Relaxed structures from a DFT study of a free-standing (011) film of 8 cation layers cut from monoclinic (P21/c) HfO2; in-plane lattice relaxed, with areas as cut, bare

They can include metastable forms, forms that only their symmetry keeps from distorting, and reference structures, such as a clean host or a free molecule. Many lattices were held, and may come from another functional. Learned potentials proposed many of the starting structures, and made any amorphous part.

A film (16 Hf and 32 O atoms), relaxed in r2SCAN+rVV10 with the lattice free:
48
Lattice="5.1511 0.001 0 0.8608 7.2329 0 0 0 27.4" pbc="T T F"
O 3.438 0.079 7.016
O 0.817 2.723 7.154
O 1.624 6.194 7.301
Hf 1.769 0.839 7.645
Hf 2.14 4.22 7.581
O 4.058 4.698 8.028
O 2.968 2.435 8.314
Hf 5.078 6.411 8.619
O 0.165 0.985 9.1
Hf 4.717 2.982 9.105
O 1.14 4.499 9.25
O 3.33 7.188 9.399
O 3.554 3.688 10.672
O 5.762 6.354 10.85
Hf 1.311 0.594 10.971
O 0.69 2.628 10.981
Hf 1.768 4.531 11.304
O 3.1 1.18 11.821
O 2.908 6.087 11.93
Hf 4.249 2.741 12.47
O 5.333 4.621 12.766
Hf 4.692 6.651 12.751
O 0.254 0.895 12.878
O 2.482 3.597 13.056
O 2.667 0.054 14.344
O 4.894 2.756 14.521
Hf 1.317 4.233 14.648
O 5.827 6.263 14.634
Hf 0.9 0.91 14.929
O 3.1 4.797 15.471
O 2.049 2.47 15.578
Hf 4.241 6.353 16.095
O 4.459 1.022 16.418
Hf 3.837 3.056 16.428
O 5.398 4.53 16.549
O 2.455 7.196 16.727
O 2.678 3.693 18.001
O 4.868 6.384 18.15
Hf 0.431 0.668 18.294
O 4.983 2.665 18.3
Hf 0.93 4.471 18.781
O 2.178 1.214 19.087
O 1.95 6.184 19.371
Hf 3.379 2.81 19.754
Hf 3.868 6.662 19.819
O 4.385 4.687 20.098
O 4.331 0.926 20.245
O 1.71 3.57 20.384
